Relaxed point defects in RbAgZrS3 (Cmc21)

Each is one defect in a periodic cell, named by the atoms that it adds and removes. Nearby atoms may have rearranged, and its site needn't be the most stable one. Unless it was free, the lattice is the bulk crystal's, which may come from another functional.

S in place of one Ag atom (Ag9Rb10S31Zr10, charge +3), loosely relaxed in r2SCAN:
60
Lattice="0 0 10.4855 -9.5645 -7.4287 0 9.5645 -7.4287 0" pbc="T T T"
Zr -5.819 -7.337 0.241
Zr 5.818 -7.333 0.238
Zr 0.001 -14.694 0.293
S -3.827 -9.095 0.324
S 3.828 -9.091 0.328
S 0.004 -8.981 0.441
S 1.906 -1.653 0.383
S -1.905 -1.65 0.381
S -0.001 -8.172 2.368
S -1.629 -6.919 2.544
S -5.652 -6.471 2.533
S 5.656 -6.461 2.528
S 0 -13.917 2.595
Ag -3.877 -8.212 2.644
S 1.635 -6.938 2.558
Rb 0.006 -3.756 2.629
Rb 3.767 -3.784 2.643
Rb -1.927 -11.273 2.737
Rb 1.936 -11.275 2.732
Ag 3.911 -8.223 2.652
Ag -7.593 -8.088 2.662
Ag 7.591 -8.088 2.661
Rb -3.757 -3.794 2.654
S -3.793 -9.218 4.889
S 3.794 -9.222 4.894
S -1.923 -1.761 4.85
S 1.925 -1.761 4.852
S -0.001 -9.2 5.034
Zr -5.756 -7.553 5.511
Zr -1.904 -7.578 5.514
Zr 1.902 -7.579 5.504
Zr 5.757 -7.555 5.51
S -3.753 -5.781 5.512
S 3.754 -5.783 5.502
Zr 0.001 -0.094 5.53
S -1.938 -13.194 5.607
S 1.939 -13.193 5.607
S -0.001 -5.774 5.583
Rb 0.001 -11.164 7.76
Rb -3.835 -11.04 7.83
Rb 3.836 -11.04 7.84
S -5.692 -8.302 7.837
S 5.692 -8.301 7.836
Ag -3.807 -6.6 7.822
Ag 3.807 -6.596 7.813
Rb -1.906 -3.525 7.817
Rb 1.905 -3.525 7.815
S 0 -0.89 7.831
S -1.905 -8.337 7.934
S 1.909 -8.338 7.93
Ag -7.627 -6.691 7.905
Ag 7.626 -6.691 7.905
Ag 0.002 -6.601 7.889
S -1.92 -13.049 10.114
S 1.925 -13.049 10.115
S 0.005 -5.704 10.149
S -3.817 -5.593 10.078
S 3.819 -5.593 10.071
Zr -2.101 -7.328 10.238
Zr 2.101 -7.328 10.227

S in place of one Ag atom (Ag9Rb10S31Zr10, charge +1), loosely relaxed in r2SCAN:
60
Lattice="0 0 10.4855 -9.5645 -7.4287 0 9.5645 -7.4287 0" pbc="T T T"
S -0.086 -9.055 0.19
Zr -0.021 -14.731 0.274
S -3.796 -9.072 0.299
S 3.844 -9.14 0.322
Zr -5.737 -7.338 0.267
Zr 5.702 -7.311 0.268
Zr -1.941 -7.219 0.273
S 1.9 -1.66 0.358
S -1.934 -1.648 0.375
Rb 2.123 -11.422 2.507
Rb -1.908 -11.227 2.453
S -0.023 -13.904 2.566
Ag -3.685 -8.18 2.595
Ag -7.682 -8.135 2.642
Ag 3.832 -8.133 2.599
S -5.679 -6.585 2.58
S -1.849 -6.49 2.569
S 5.674 -6.455 2.566
Rb -3.788 -3.81 2.58
Rb 0.025 -3.819 2.582
Rb 3.804 -3.75 2.608
Ag 7.591 -8.115 2.656
S 1.467 -7.13 2.671
S 0.35 -8.861 2.957
S -3.809 -9.152 4.827
S 3.809 -9.156 4.871
S -1.924 -1.773 4.854
S 1.9 -1.77 4.852
S 0.008 -9.073 4.998
Zr -2.037 -7.342 5.42
Zr 5.787 -7.557 5.505
Zr -5.769 -7.542 5.48
Zr 2.043 -7.392 5.501
Zr -0.002 -0.095 5.52
S -1.925 -13.176 5.576
S 1.9 -13.182 5.58
S 0.054 -5.688 5.55
S 3.861 -5.674 5.596
S -3.907 -5.65 5.587
S -1.872 -8.307 7.656
Rb -3.789 -10.988 7.834
Rb 3.831 -11.048 7.836
S -5.711 -8.337 7.783
S 1.934 -8.311 7.842
S 5.711 -8.312 7.816
Ag 0.013 -6.61 7.826
S -0.01 -0.904 7.817
Rb 0.004 -11.08 7.935
Ag -7.63 -6.7 7.867
Ag -3.773 -6.676 7.857
Ag 7.642 -6.668 7.865
Ag 3.832 -6.598 7.907
Rb -1.92 -3.568 7.896
Rb 1.919 -3.55 7.888
S -1.948 -13.084 10.088
S 1.919 -13.099 10.086
S -3.848 -5.621 10.072
S 0.053 -5.648 10.086
S 3.723 -5.68 10.181
Zr 1.838 -7.534 10.328

S in place of one Ag atom (Ag9Rb10S31Zr10, charge +2, atomic moments summing to 0.7 μB), loosely relaxed in r2SCAN:
60
Lattice="0 0 10.4855 -9.5645 -7.4287 0 9.5645 -7.4287 0" pbc="T T T"
S -0.069 -9.062 0.233
Zr -5.73 -7.359 0.23
Zr 5.702 -7.308 0.25
Zr -0.02 -14.758 0.251
S -3.78 -9.088 0.296
Zr -1.917 -7.253 0.263
S 3.825 -9.128 0.352
S -1.948 -1.654 0.381
S 1.901 -1.678 0.356
Rb 2.131 -11.439 2.408
Rb -1.91 -11.228 2.462
S -0.029 -13.924 2.559
Ag -3.692 -8.159 2.583
Ag -7.672 -8.119 2.633
Ag 3.869 -8.148 2.636
S -5.675 -6.59 2.561
S -1.798 -6.539 2.595
S 5.665 -6.442 2.562
Rb -3.77 -3.837 2.599
Rb 0.014 -3.786 2.573
Rb 3.81 -3.729 2.593
Ag 7.565 -8.093 2.656
S 1.473 -7.173 2.77
S 0.411 -8.89 3.053
S -3.81 -9.129 4.82
S 1.898 -1.775 4.84
S 3.789 -9.135 4.897
S -1.936 -1.764 4.852
S -0.003 -9.068 5.049
Zr -2.072 -7.293 5.383
Zr 5.785 -7.551 5.496
Zr -5.798 -7.537 5.46
Zr 2.047 -7.316 5.482
Zr 0.002 -0.085 5.499
S -1.926 -13.177 5.574
S 1.898 -13.167 5.568
S 0.045 -5.662 5.558
S -3.929 -5.632 5.596
S 3.861 -5.637 5.611
S -1.869 -8.293 7.629
Rb -3.786 -10.98 7.819
S -5.714 -8.328 7.782
S 1.932 -8.307 7.832
S 5.704 -8.31 7.821
Ag -7.645 -6.72 7.841
Ag 0.004 -6.61 7.83
S -0.02 -0.906 7.808
Rb 3.82 -11.06 7.856
Ag -3.778 -6.689 7.861
Ag 7.637 -6.683 7.862
Ag 3.852 -6.599 7.913
Rb -1.928 -3.568 7.921
Rb 1.919 -3.542 7.898
Rb -0.006 -11.09 7.974
S -1.948 -13.093 10.087
S 1.92 -13.124 10.062
S 0.065 -5.66 10.102
S -3.826 -5.64 10.083
Zr 1.845 -7.54 10.235
S 3.705 -5.685 10.185

S in place of one Zr atom (Ag10Rb10S31Zr9, charge -2), loosely relaxed in r2SCAN:
60
Lattice="0 0 10.4855 -9.5645 -7.4287 0 9.5645 -7.4287 0" pbc="T T T"
Zr -5.708 -7.264 0.216
Zr 5.67 -6.942 0.159
S -3.585 -9.01 0.319
S 3.815 -8.953 0.349
Zr -1.871 -7.197 0.312
Zr 1.918 -7.238 0.333
S -7.033 -9.288 0.385
S 0.061 -9.022 0.351
S 7.311 -8.977 0.571
S -0.31 -0.726 0.929
Rb 1.844 -11.346 2.294
Rb -1.798 -11.215 2.367
S 5.622 -6.139 2.45
Rb 0.021 -3.644 2.467
S -0.226 -14.29 2.586
Ag -7.448 -8.152 2.57
Ag -3.714 -8.091 2.604
S -5.675 -6.425 2.579
S -1.821 -6.396 2.618
S 1.913 -6.415 2.624
Ag 0.059 -8.149 2.654
Ag 3.867 -8.08 2.662
Rb -3.866 -3.859 2.694
Rb 3.812 -3.686 2.771
Ag 6.845 -8.141 2.945
S -3.806 -9.188 4.778
S 0 -9.248 4.815
S 3.814 -9.211 4.827
S 1.938 -1.806 4.8
S -2.013 -1.895 4.911
Zr -5.755 -7.524 5.43
S 1.837 -13.242 5.535
Zr -1.894 -7.557 5.468
Zr 1.885 -7.582 5.491
Zr -0.021 -0.206 5.456
S -1.938 -13.279 5.567
S -3.803 -5.766 5.613
S 0.016 -5.768 5.602
S 3.824 -5.812 5.643
Zr 5.718 -7.595 5.651
Rb 3.866 -11.098 7.714
Rb -3.873 -11.035 7.674
S 1.886 -8.453 7.749
S -5.703 -8.35 7.707
S -1.872 -8.427 7.723
S -0.025 -1.047 7.715
Rb -1.912 -3.655 7.821
S 5.716 -8.375 7.929
Ag -7.74 -6.791 7.887
Ag 3.759 -6.753 7.938
Ag 7.736 -6.751 7.923
Ag -3.769 -6.745 7.911
Ag 0.018 -6.727 7.889
Rb 1.93 -3.563 7.883
Rb 0.032 -11.146 8.065
S 2.301 -12.943 9.929
S -2.23 -12.789 9.898
S 3.631 -5.504 10.028
S -3.641 -5.564 10.061
S 0.049 -5.583 10.05

S in place of one Zr atom (Ag10Rb10S31Zr9, charge -1, atomic moments summing to 0.7 μB), loosely relaxed in r2SCAN:
60
Lattice="0 0 10.4855 -9.5645 -7.4287 0 9.5645 -7.4287 0" pbc="T T T"
Zr 5.642 -6.99 0.12
S -3.683 -9.033 0.343
Zr -5.77 -7.293 0.276
Zr 1.893 -7.299 0.328
Zr -1.913 -7.24 0.309
S 0.035 -9.063 0.365
S 3.868 -8.983 0.351
S 2.306 -1.821 0.435
S 7.677 -8.833 0.486
S 9.261 -7.447 0.527
S -0.152 -14.099 2.383
Rb 1.895 -11.273 2.386
Rb -1.853 -11.163 2.414
S 5.68 -6.198 2.418
Rb 0.04 -3.675 2.382
Ag -3.763 -8.074 2.621
S -5.734 -6.457 2.625
S 1.939 -6.476 2.614
S -1.837 -6.42 2.608
Ag -7.557 -8.159 2.677
Ag 0.044 -8.151 2.664
Ag 3.975 -8.088 2.664
Rb -3.853 -3.89 2.743
Rb 3.806 -3.712 2.714
Ag 7.026 -8.16 2.879
S -0.008 -9.267 4.829
S -3.818 -9.199 4.784
S 3.827 -9.246 4.82
S -1.941 -1.903 4.883
S 1.894 -1.842 4.855
S -1.911 -13.326 5.514
Zr -1.895 -7.58 5.499
Zr 1.886 -7.604 5.496
Zr -5.755 -7.543 5.473
S 1.827 -13.277 5.569
Zr 5.726 -7.637 5.609
S -3.815 -5.79 5.641
S 0.019 -5.796 5.599
S 3.843 -5.848 5.614
Zr -0.004 -0.259 5.595
Rb -3.875 -11.053 7.574
S -5.716 -8.393 7.746
Rb 3.859 -11.111 7.838
S 1.907 -8.461 7.763
S -1.888 -8.432 7.765
Rb -1.897 -3.689 7.785
S -0.035 -0.992 7.838
S 5.732 -8.397 7.905
Ag -7.673 -6.767 7.921
Ag -3.802 -6.761 7.937
Ag 0.024 -6.758 7.882
Ag 3.792 -6.76 7.915
Ag 7.675 -6.699 7.882
Rb 1.904 -3.585 7.938
Rb 0.031 -11.137 8.026
S -2.277 -12.761 9.864
S 2.209 -12.983 10.021
S 3.636 -5.548 10.031
S -3.695 -5.587 10.095
S 0.037 -5.638 10.056

S in place of one Zr atom (Ag10Rb10S31Zr9, charge -3, atomic moments summing to 0.7 μB), loosely relaxed in r2SCAN:
60
Lattice="0 0 10.4855 -9.5645 -7.4287 0 9.5645 -7.4287 0" pbc="T T T"
S 0.642 -13.121 0.24
Zr 1.921 -7.253 0.332
Zr 5.732 -7.339 0.343
Zr -1.882 -7.225 0.258
S -3.651 -9.104 0.358
S 3.651 -9.083 0.398
S -0.023 -9.031 0.352
Zr -5.638 -7.499 0.357
S 2.312 -1.867 0.42
S -2.31 -1.833 0.525
Ag -8.355 -7.66 1.893
Rb -1.906 -11.265 2.304
Rb 0.013 -3.632 2.341
Ag 7.885 -7.977 2.528
S -1.877 -6.351 2.526
Ag -3.659 -8.124 2.637
S 1.842 -6.408 2.62
Rb -3.925 -3.809 2.622
Rb 1.947 -11.247 2.694
Ag -0.064 -8.139 2.652
Ag 3.725 -8.1 2.661
S -5.782 -6.665 2.657
S 5.713 -6.528 2.697
Rb 3.861 -3.793 2.672
S -0.101 -13.654 3.284
S 1.865 -1.683 4.535
S -3.748 -9.305 4.756
S -0.008 -9.281 4.801
S 3.779 -9.247 4.811
S -1.975 -1.817 4.813
Zr -5.797 -7.59 5.363
Zr -0.056 -0.205 5.431
Zr -1.934 -7.657 5.509
Zr 1.874 -7.617 5.511
Zr 5.737 -7.564 5.516
S -3.789 -5.852 5.568
S -0.031 -5.843 5.604
S 3.755 -5.82 5.646
S -2.014 -13.26 5.787
S 2.036 -13.251 5.794
Rb 3.91 -11.115 7.556
S -5.648 -8.657 7.568
Rb -3.854 -11.223 7.712
S -1.911 -8.513 7.768
S 1.846 -8.523 7.753
S 5.655 -8.461 7.787
Ag -3.87 -6.848 7.846
Rb 1.858 -3.664 7.772
S 0.134 -0.932 7.759
Ag -0.04 -6.796 7.883
Ag 3.725 -6.82 7.934
Rb -0.022 -11.287 8
Ag -7.307 -6.912 8.076
Ag 7.685 -6.944 8.091
Rb -1.874 -3.522 8.058
S -2.429 -12.949 10.015
S 2.563 -12.842 10.017
S -3.776 -5.689 9.999
S -0.006 -5.609 10.012
S 3.664 -5.625 10.072

Rb in place of one S atom (Ag10Rb11S29Zr10, charge +1), loosely relaxed in r2SCAN:
60
Lattice="0 0 10.4855 -9.5645 -7.4287 0 9.5645 -7.4287 0" pbc="T T T"
S -3.897 -8.942 0.303
S 3.886 -8.93 0.292
Zr -5.842 -7.297 0.335
Zr 5.825 -7.281 0.338
Zr -1.959 -7.181 0.279
Zr 1.944 -7.172 0.277
S -0.003 -9.009 0.351
S -2.007 -1.753 0.485
S 1.986 -1.764 0.487
Rb -2.341 -11.028 1.821
Rb 2.34 -11.032 1.779
Ag -3.96 -8.018 2.636
Ag 3.938 -8.022 2.628
S -5.983 -6.493 2.627
S -1.926 -6.473 2.592
S 1.911 -6.468 2.591
S 5.964 -6.49 2.633
Rb -0.01 -3.789 2.607
Ag -0.003 -8.184 2.662
Ag -8.238 -7.85 2.662
Ag 8.227 -7.845 2.661
Rb 3.796 -3.826 2.743
Rb -3.812 -3.831 2.752
Rb 0.02 -12.092 3.676
S -3.766 -9.227 4.768
S 3.756 -9.222 4.764
S -1.966 -1.878 4.777
S 1.954 -1.884 4.779
S -0.005 -9.161 4.898
Zr -5.733 -7.68 5.523
Zr 5.722 -7.667 5.515
Zr -1.925 -7.524 5.549
Zr 1.915 -7.521 5.546
Zr -0.005 -0.439 5.488
S -3.894 -5.821 5.631
S -0.007 -5.759 5.627
S 3.88 -5.814 5.629
S -1.872 -13.394 5.692
S -7.692 -5.973 5.703
Rb 3.744 -11.145 7.646
Rb -3.75 -11.147 7.658
S -5.703 -8.529 7.789
S 5.698 -8.517 7.78
S -1.936 -8.363 7.833
S 1.929 -8.362 7.829
Rb -0.003 -11.078 7.937
Ag -7.666 -6.955 7.926
Ag 7.659 -6.934 7.923
Ag -3.9 -6.75 7.947
Ag -0.002 -6.73 7.914
Ag 3.891 -6.746 7.945
Rb -2.002 -3.747 7.868
Rb 1.984 -3.746 7.863
S -0.011 -1.22 7.932
S -1.765 -13.224 10.063
S 1.754 -13.234 10.055
S -3.935 -5.595 10.124
S -0.009 -5.585 10.09
S 3.918 -5.584 10.121
Zr -0.007 -0.316 10.377

Rb in place of one S atom (Ag10Rb11S29Zr10, charge +3), relaxed in r2SCAN:
60
Lattice="0 0 10.4855 -9.5645 -7.4287 0 9.5645 -7.4287 0" pbc="T T T"
Rb 0.005 -10.204 0.01
Zr -2.294 -7.005 0.083
Zr 2.303 -6.999 0.085
Zr 0.004 -14.721 0.282
S -3.759 -9.029 0.329
S 3.756 -9.036 0.331
Zr -5.885 -7.345 0.282
Zr 5.878 -7.342 0.282
S -1.883 -1.666 0.377
S 1.883 -1.673 0.379
S -2.022 -6.333 2.388
S 2.024 -6.331 2.391
S 0.001 -13.851 2.546
S -5.726 -6.547 2.562
S 5.725 -6.546 2.562
Rb 0 -3.755 2.59
Rb -3.866 -3.723 2.627
Rb 3.866 -3.723 2.628
Ag -3.729 -8.155 2.66
Ag 3.728 -8.156 2.66
Ag -7.696 -8.123 2.675
Ag 7.695 -8.12 2.675
Rb -2.046 -11.34 2.984
Rb 2.049 -11.342 2.988
Ag 0.001 -7.49 3.006
S 0.001 -9.201 4.724
S -1.916 -1.823 4.847
S 1.918 -1.823 4.848
S -3.808 -9.235 4.855
S 3.809 -9.234 4.855
Zr -5.753 -7.607 5.535
Zr 5.755 -7.607 5.536
S 0 -5.845 5.532
S -1.921 -13.281 5.62
S 1.923 -13.281 5.621
Zr -1.95 -7.612 5.589
Zr 1.951 -7.612 5.59
S -3.799 -5.833 5.589
S 3.801 -5.833 5.588
Zr 0.001 -0.222 5.553
Rb -0.001 -11.192 7.178
Rb -3.834 -11.066 7.727
Rb 3.834 -11.068 7.725
Rb -1.905 -3.631 7.742
Rb 1.907 -3.632 7.741
S -5.746 -8.39 7.845
S 5.748 -8.39 7.846
Ag 0.002 -6.705 7.801
S -1.911 -8.402 7.944
S 1.913 -8.402 7.944
Ag -7.653 -6.73 7.934
Ag -3.837 -6.723 7.878
Ag 3.839 -6.721 7.878
Ag 7.655 -6.73 7.934
S 0.001 -0.972 7.855
S -4.05 -5.477 10.006
S 4.052 -5.466 10.001
S -1.889 -13.028 10.102
S 1.892 -13.023 10.1
S 0.003 -5.961 10.109

Rb in place of one S atom (Ag10Rb11S29Zr10, charge +2, atomic moments summing to 0.5 μB), relaxed in r2SCAN:
60
Lattice="0 0 10.4855 -9.5645 -7.4287 0 9.5645 -7.4287 0" pbc="T T T"
S -3.928 -8.935 0.298
S 3.918 -8.926 0.287
Zr -5.832 -7.269 0.331
Zr 5.819 -7.257 0.333
Zr -1.956 -7.192 0.276
Zr 1.943 -7.186 0.274
S -0.004 -9.013 0.354
S 1.941 -1.75 0.491
S -1.96 -1.744 0.491
Rb -2.36 -11.001 1.813
Rb 2.358 -11.005 1.777
Ag -3.99 -8.019 2.635
Ag 3.968 -8.023 2.628
S -6.006 -6.481 2.631
S -1.942 -6.497 2.594
S 1.928 -6.492 2.592
S 5.986 -6.48 2.636
Rb -0.01 -3.862 2.62
Ag -0.004 -8.182 2.666
Ag -8.163 -7.98 2.659
Ag 8.148 -7.976 2.659
Rb -3.804 -3.841 2.766
Rb 3.789 -3.837 2.757
Rb 0.015 -12.082 3.643
S -3.783 -9.221 4.77
S 3.773 -9.216 4.766
S -1.916 -1.857 4.772
S 1.904 -1.86 4.773
S -0.005 -9.164 4.906
Zr -5.714 -7.661 5.512
Zr 5.703 -7.652 5.506
Zr 1.91 -7.518 5.549
Zr -1.919 -7.521 5.552
S -3.901 -5.815 5.634
S -0.007 -5.759 5.629
S 3.89 -5.809 5.632
Zr -0.006 -0.403 5.574
S -1.855 -13.388 5.683
S 1.852 -13.395 5.691
Rb -3.747 -11.128 7.661
Rb 3.741 -11.128 7.651
S -5.728 -8.528 7.773
S 5.722 -8.52 7.767
S -1.948 -8.344 7.842
S 1.941 -8.343 7.838
Rb -0.003 -11.047 7.938
Ag -7.65 -6.92 7.925
Ag 7.64 -6.904 7.923
Ag -3.933 -6.753 7.947
Ag -0.003 -6.733 7.917
Ag 3.925 -6.749 7.946
Rb -2.005 -3.779 7.879
Rb 1.989 -3.777 7.873
S -0.01 -1.228 7.929
S -1.746 -13.217 10.07
S 1.735 -13.225 10.065
S -3.947 -5.592 10.125
S -0.008 -5.593 10.099
S 3.932 -5.585 10.123
Zr -0.008 -0.305 10.281

Ag in place of one S atom (Ag11Rb10S29Zr10, charge +1), loosely relaxed in r2SCAN:
60
Lattice="0 0 10.4855 -9.5645 -7.4287 0 9.5645 -7.4287 0" pbc="T T T"
Zr -5.767 -7.308 0.287
Zr -1.923 -7.27 0.296
Zr 1.923 -7.269 0.296
Zr 5.769 -7.306 0.288
S -3.844 -9.055 0.381
S 3.845 -9.053 0.381
S 0 -9.048 0.38
S -1.94 -1.738 0.359
S 1.94 -1.738 0.353
Rb -2.003 -11.024 2.523
Rb 2.008 -11.015 2.518
Ag -7.879 -8.202 2.595
Ag 7.9 -8.183 2.595
S -5.913 -6.495 2.577
S -1.956 -6.471 2.594
S 1.954 -6.472 2.594
S 5.915 -6.494 2.578
Rb -0.001 -3.861 2.628
Rb -3.856 -3.818 2.639
Rb 3.86 -3.823 2.639
Ag -3.945 -8.065 2.663
Ag -0.001 -8.073 2.662
Ag 3.946 -8.062 2.664
Ag 0.02 -13.584 2.83
S -3.833 -9.197 4.841
S -0.001 -9.194 4.845
S 3.831 -9.196 4.841
S -1.911 -1.802 4.824
S 1.908 -1.804 4.83
S 1.85 -13.229 5.548
Zr -5.739 -7.564 5.512
Zr 5.739 -7.563 5.512
Zr -1.916 -7.541 5.538
Zr 1.915 -7.541 5.538
Zr -0.003 -0.207 5.463
S -1.853 -13.227 5.552
S -3.858 -5.775 5.615
S -0.001 -5.772 5.628
S 3.857 -5.775 5.617
Rb -0.002 -11.023 7.799
S -5.789 -8.374 7.808
S -1.934 -8.364 7.828
S 1.934 -8.364 7.829
S 5.788 -8.376 7.807
Rb -1.938 -3.694 7.841
Rb 1.937 -3.694 7.842
Rb -3.83 -11.038 7.867
Rb 3.828 -11.039 7.864
Ag -7.688 -6.672 7.86
Ag -3.873 -6.724 7.907
Ag 0 -6.731 7.916
Ag 3.873 -6.724 7.909
Ag 7.686 -6.672 7.862
S -0.001 -1.001 7.885
S -1.81 -13.144 10.12
S 1.811 -13.146 10.121
S -3.871 -5.644 10.111
S 0 -5.628 10.106
S 3.872 -5.644 10.111
Zr -0.001 -0.153 10.275

Ag in place of one S atom (Ag11Rb10S29Zr10, charge +3), loosely relaxed in r2SCAN:
60
Lattice="0 0 10.4855 -9.5645 -7.4287 0 9.5645 -7.4287 0" pbc="T T T"
Zr -5.75 -7.347 0.039
Zr 5.727 -7.328 0.212
Zr -1.939 -7.29 0.289
Zr 1.881 -7.298 0.309
S -3.894 -9.065 0.419
S -0.037 -9.059 0.401
S 3.837 -9.064 0.395
S -1.886 -1.725 0.377
S 1.854 -1.717 0.377
S -6.085 -6.312 2.338
Ag 0.79 -13.975 2.546
S 5.968 -6.5 2.527
Rb -1.934 -11.068 2.601
Ag 7.926 -8.085 2.565
S -2.091 -6.509 2.605
S 1.931 -6.529 2.625
Rb 3.964 -4.034 2.646
Rb -0.015 -3.889 2.629
Rb -3.88 -3.798 2.629
Rb 1.942 -10.84 2.651
Ag -7.086 -8.61 2.7
Ag -4.201 -7.986 2.684
Ag -0.109 -8.031 2.68
Ag 4 -8.031 2.668
S -1.879 -1.757 4.732
S -3.883 -9.171 4.832
S -0.033 -9.151 4.872
S 3.84 -9.153 4.857
S 1.89 -1.852 4.911
S 1.803 -13.292 5.384
S -1.807 -13.242 5.482
Zr -1.929 -7.495 5.543
Zr 1.878 -7.495 5.545
Zr 5.697 -7.511 5.489
Zr -0.038 -0.233 5.488
Zr -5.737 -7.58 5.555
S -3.929 -5.761 5.604
S -0.036 -5.732 5.648
S 3.859 -5.74 5.628
Ag -7.763 -6.579 7.749
Rb -0.038 -10.95 7.82
S -1.98 -8.332 7.837
S 1.916 -8.324 7.839
S 5.809 -8.337 7.795
Ag 7.674 -6.617 7.8
S -0.027 -1.053 7.798
Rb -3.863 -11.01 7.907
Rb 3.812 -10.981 7.912
S -5.857 -8.294 7.898
Ag -3.902 -6.69 7.892
Ag -0.035 -6.728 7.93
Ag 3.877 -6.727 7.904
Rb -1.974 -3.72 7.861
Rb 1.934 -3.737 7.932
S 1.71 -13.167 10.046
S -1.805 -13.181 10.088
S 3.848 -5.664 10.116
S -3.879 -5.637 10.095
S -0.027 -5.646 10.138
Zr -0.034 -0.175 10.099

Ag in place of one S atom (Ag11Rb10S29Zr10, charge +2, atomic moments summing to 0.6 μB), loosely relaxed in r2SCAN:
60
Lattice="0 0 10.4855 -9.5645 -7.4287 0 9.5645 -7.4287 0" pbc="T T T"
Zr -5.764 -7.334 0.074
Zr -1.949 -7.28 0.3
Zr 1.883 -7.288 0.311
Zr 5.736 -7.33 0.256
S 1.884 -1.723 0.348
S -3.88 -9.062 0.406
S -0.038 -9.054 0.391
S 3.822 -9.063 0.388
S -1.917 -1.725 0.393
S -6.031 -6.323 2.363
Ag 0.803 -13.944 2.55
Rb -1.903 -11.138 2.59
Rb 1.942 -10.872 2.64
Ag 8.058 -7.993 2.563
S -2.066 -6.499 2.608
S 1.912 -6.511 2.621
S 5.943 -6.535 2.559
Rb -0.022 -3.853 2.617
Rb -3.86 -3.774 2.616
Ag -7.097 -8.614 2.68
Ag -0.103 -8.053 2.673
Ag -4.164 -8.019 2.677
Ag 3.955 -8.048 2.666
Rb 3.976 -4.034 2.654
S -1.909 -1.751 4.72
S -3.877 -9.181 4.838
S -0.032 -9.165 4.866
S 3.812 -9.165 4.856
S 1.89 -1.842 4.908
S 1.829 -13.266 5.417
Zr -0.062 -0.189 5.431
S -1.857 -13.212 5.519
Zr -1.935 -7.51 5.536
Zr 1.878 -7.508 5.549
Zr 5.702 -7.533 5.488
Zr -5.751 -7.586 5.557
S -3.919 -5.771 5.595
S 3.843 -5.754 5.627
S -0.038 -5.741 5.638
Rb -0.041 -10.972 7.813
S 5.79 -8.369 7.783
S -1.976 -8.344 7.828
S 1.908 -8.328 7.842
Ag -7.774 -6.603 7.765
Ag 7.666 -6.646 7.813
Rb -1.961 -3.696 7.84
S -0.034 -1.016 7.803
Rb -3.865 -11.019 7.905
Rb 3.8 -10.997 7.9
S -5.844 -8.304 7.891
Ag -3.894 -6.687 7.886
Ag -0.042 -6.72 7.924
Ag 3.881 -6.729 7.909
Rb 1.924 -3.718 7.921
S -1.848 -13.164 10.08
S 1.727 -13.152 10.054
S 3.845 -5.664 10.12
S -3.869 -5.631 10.087
S -0.028 -5.64 10.131
Zr -0.054 -0.158 10.158

Ag in place of one Zr atom (Ag11Rb10S30Zr9, charge -3), loosely relaxed in r2SCAN:
60
Lattice="0 0 10.4855 -9.5645 -7.4287 0 9.5645 -7.4287 0" pbc="T T T"
Ag -0.015 -13.877 0.314
S 0 -9.038 0.349
Zr -5.772 -7.367 0.348
Zr 5.776 -7.364 0.345
Zr -1.917 -7.236 0.289
Zr 1.919 -7.239 0.289
S -3.685 -9.053 0.355
S 3.692 -9.053 0.359
S -2.314 -1.873 0.439
S 2.325 -1.884 0.448
Rb 0.001 -3.675 2.289
Ag -8.052 -7.988 2.357
Ag 8.042 -7.993 2.37
Rb -1.971 -11.203 2.475
Rb 1.974 -11.206 2.473
Ag -3.737 -8.104 2.641
Ag 0 -8.12 2.638
Ag 3.74 -8.103 2.645
S -1.875 -6.381 2.564
S 1.878 -6.382 2.564
S 5.755 -6.551 2.665
S -5.749 -6.548 2.666
Rb -3.872 -3.777 2.676
Rb 3.881 -3.779 2.688
S 0 -13.606 3.114
S -1.923 -1.749 4.664
S 1.926 -1.742 4.664
S -3.766 -9.25 4.796
S 0.002 -9.263 4.789
S 3.773 -9.252 4.797
Zr 0.004 -0.112 5.317
Zr -5.764 -7.542 5.438
Zr 5.775 -7.543 5.437
Zr -1.904 -7.621 5.507
Zr 1.909 -7.624 5.507
S -3.77 -5.807 5.625
S 0.002 -5.823 5.589
S 3.776 -5.811 5.623
S -2.031 -13.199 5.756
S 2.034 -13.199 5.752
S -5.663 -8.515 7.688
S 5.667 -8.517 7.686
S -0.001 -0.948 7.661
Rb -3.856 -11.145 7.792
Rb 3.855 -11.146 7.815
S -1.878 -8.489 7.765
S 1.881 -8.49 7.766
Rb -1.88 -3.594 7.843
Ag -3.802 -6.809 7.903
Ag 0.002 -6.771 7.869
Ag 3.807 -6.81 7.903
Rb 1.883 -3.59 7.861
Rb -0.002 -11.261 7.96
Ag -7.543 -6.895 8.035
Ag 7.541 -6.893 8.043
S 0.001 -5.615 10.012
S 2.22 -12.955 10.073
S -2.234 -12.939 10.071
S -3.773 -5.653 10.064
S 3.771 -5.654 10.063
